Relaxed structures: CaZnBiSb

Biaxial strain was applied to CaZnBiSb in the (100) plane. Positive strain is tensile. Indices refer to the conventional cell of the ordered crystal (I4/mmm). The atoms and the rest of the lattice relaxed, so that the only stress is the imposed one.

CaZnBiSb (I4/mmm), -1% biaxial strain in the (100) plane, relaxed in r2SCAN:
{"group": "Immm", "cell": {"a": 4.382, "b": 4.459, "c": 21.784}, "sites": [["Bi", "2a", 0, 0, 0], ["Bi", "2c", 0, 0, 0.5], ["Ca", "4j", 0, 0.5, 0.3807], ["Sb", "4j", 0, 0.5, 0.173], ["Zn", "4i", 0, 0, 0.2498]]}

CaZnBiSb (I4/mmm), -1% biaxial strain in the (100) plane, relaxed in PBEsol:
{"group": "Immm", "cell": {"a": 4.37, "b": 4.464, "c": 20.755}, "sites": [["Bi", "2b", 0, 0.5, 0.5], ["Bi", "2d", 0, 0.5, 0], ["Ca", "4i", 0, 0, 0.1251], ["Sb", "4i", 0, 0, 0.3312], ["Zn", "4j", 0, 0.5, 0.2505]]}

CaZnBiSb (I4/mmm), -1% biaxial strain in the (100) plane, relaxed in HSE06:
{"group": "Immm", "cell": {"a": 4.38, "b": 4.457, "c": 21.837}, "sites": [["Bi", "2a", 0, 0, 0], ["Bi", "2c", 0, 0, 0.5], ["Ca", "4j", 0, 0.5, 0.3813], ["Sb", "4j", 0, 0.5, 0.172], ["Zn", "4i", 0, 0, 0.2497]]}

CaZnBiSb (I4/mmm), -0.5% biaxial strain in the (100) plane, relaxed in r2SCAN:
{"group": "Immm", "cell": {"a": 4.404, "b": 4.442, "c": 21.894}, "sites": [["Bi", "2b", 0, 0.5, 0.5], ["Bi", "2d", 0, 0.5, 0], ["Ca", "4i", 0, 0, 0.1189], ["Sb", "4i", 0, 0, 0.3267], ["Zn", "4j", 0, 0.5, 0.2501]]}

CaZnBiSb (I4/mmm), -0.5% biaxial strain in the (100) plane, relaxed in PBEsol:
{"group": "Immm", "cell": {"a": 4.392, "b": 4.439, "c": 20.86}, "sites": [["Bi", "2b", 0, 0.5, 0.5], ["Bi", "2d", 0, 0.5, 0], ["Ca", "4i", 0, 0, 0.1247], ["Sb", "4i", 0, 0, 0.3309], ["Zn", "4j", 0, 0.5, 0.2503]]}

CaZnBiSb (I4/mmm), -0.5% biaxial strain in the (100) plane, relaxed in HSE06:
{"group": "Immm", "cell": {"a": 4.402, "b": 4.44, "c": 21.948}, "sites": [["Bi", "2b", 0, 0.5, 0.5], ["Bi", "2d", 0, 0.5, 0], ["Ca", "4i", 0, 0, 0.1183], ["Sb", "4i", 0, 0, 0.3277], ["Zn", "4j", 0, 0.5, 0.2501]]}

CaZnBiSb (I4/mmm), +0.5% biaxial strain in the (100) plane, relaxed in r2SCAN:
{"group": "Immm", "cell": {"a": 4.412, "b": 4.448, "c": 22.114}, "sites": [["Bi", "2a", 0, 0, 0], ["Bi", "2c", 0, 0, 0.5], ["Ca", "4j", 0, 0.5, 0.3817], ["Sb", "4j", 0, 0.5, 0.1739], ["Zn", "4i", 0, 0, 0.2499]]}

CaZnBiSb (I4/mmm), +0.5% biaxial strain in the (100) plane, relaxed in PBEsol:
{"group": "Immm", "cell": {"a": 4.39, "b": 4.436, "c": 21.07}, "sites": [["Bi", "2b", 0, 0.5, 0.5], ["Bi", "2d", 0, 0.5, 0], ["Ca", "4i", 0, 0, 0.124], ["Sb", "4i", 0, 0, 0.3303], ["Zn", "4j", 0, 0.5, 0.2503]]}

CaZnBiSb (I4/mmm), +0.5% biaxial strain in the (100) plane, relaxed in HSE06:
{"group": "Immm", "cell": {"a": 4.409, "b": 4.446, "c": 22.168}, "sites": [["Bi", "2a", 0, 0, 0], ["Bi", "2c", 0, 0, 0.5], ["Ca", "4j", 0, 0.5, 0.3825], ["Sb", "4j", 0, 0.5, 0.173], ["Zn", "4i", 0, 0, 0.2499]]}

CaZnBiSb (I4/mmm), +1% biaxial strain in the (100) plane, relaxed in r2SCAN:
{"group": "Immm", "cell": {"a": 4.398, "b": 4.47, "c": 22.224}, "sites": [["Bi", "2a", 0, 0, 0], ["Bi", "2c", 0, 0, 0.5], ["Ca", "4j", 0, 0.5, 0.382], ["Sb", "4j", 0, 0.5, 0.1743], ["Zn", "4i", 0, 0, 0.2499]]}

CaZnBiSb (I4/mmm), +1% biaxial strain in the (100) plane, relaxed in PBEsol:
{"group": "Immm", "cell": {"a": 4.371, "b": 4.458, "c": 21.174}, "sites": [["Bi", "2b", 0, 0.5, 0.5], ["Bi", "2d", 0, 0.5, 0], ["Ca", "4i", 0, 0, 0.1236], ["Sb", "4i", 0, 0, 0.3299], ["Zn", "4j", 0, 0.5, 0.2505]]}

CaZnBiSb (I4/mmm), +1% biaxial strain in the (100) plane, relaxed in HSE06:
{"group": "Immm", "cell": {"a": 4.396, "b": 4.468, "c": 22.278}, "sites": [["Bi", "2b", 0, 0.5, 0.5], ["Bi", "2d", 0, 0.5, 0], ["Ca", "4i", 0, 0, 0.1173], ["Sb", "4i", 0, 0, 0.3267], ["Zn", "4j", 0, 0.5, 0.2502]]}

CaZnBiSb (I4/mmm), +1% biaxial strain in the (100) plane, other dimensions held, relaxed in r2SCAN:
{"group": "Immm", "cell": {"a": 4.426, "b": 4.47, "c": 22.224}, "sites": [["Bi", "2a", 0, 0, 0], ["Bi", "2c", 0, 0, 0.5], ["Ca", "4j", 0, 0.5, 0.382], ["Sb", "4j", 0, 0.5, 0.1744], ["Zn", "4i", 0, 0, 0.2499]]}

CaZnBiSb (I4/mmm), +1% biaxial strain in the (100) plane, other dimensions held, relaxed in PBEsol:
{"group": "Immm", "cell": {"a": 4.414, "b": 4.458, "c": 21.174}, "sites": [["Bi", "2b", 0, 0.5, 0.5], ["Bi", "2d", 0, 0.5, 0], ["Ca", "4i", 0, 0, 0.1239], ["Sb", "4i", 0, 0, 0.3296], ["Zn", "4j", 0, 0.5, 0.2503]]}

CaZnBiSb (I4/mmm), +1% biaxial strain in the (100) plane, other dimensions held, relaxed in HSE06:
{"group": "Immm", "cell": {"a": 4.424, "b": 4.468, "c": 22.278}, "sites": [["Bi", "2a", 0, 0, 0], ["Bi", "2c", 0, 0, 0.5], ["Ca", "4j", 0, 0.5, 0.3826], ["Sb", "4j", 0, 0.5, 0.1735], ["Zn", "4i", 0, 0, 0.2499]]}
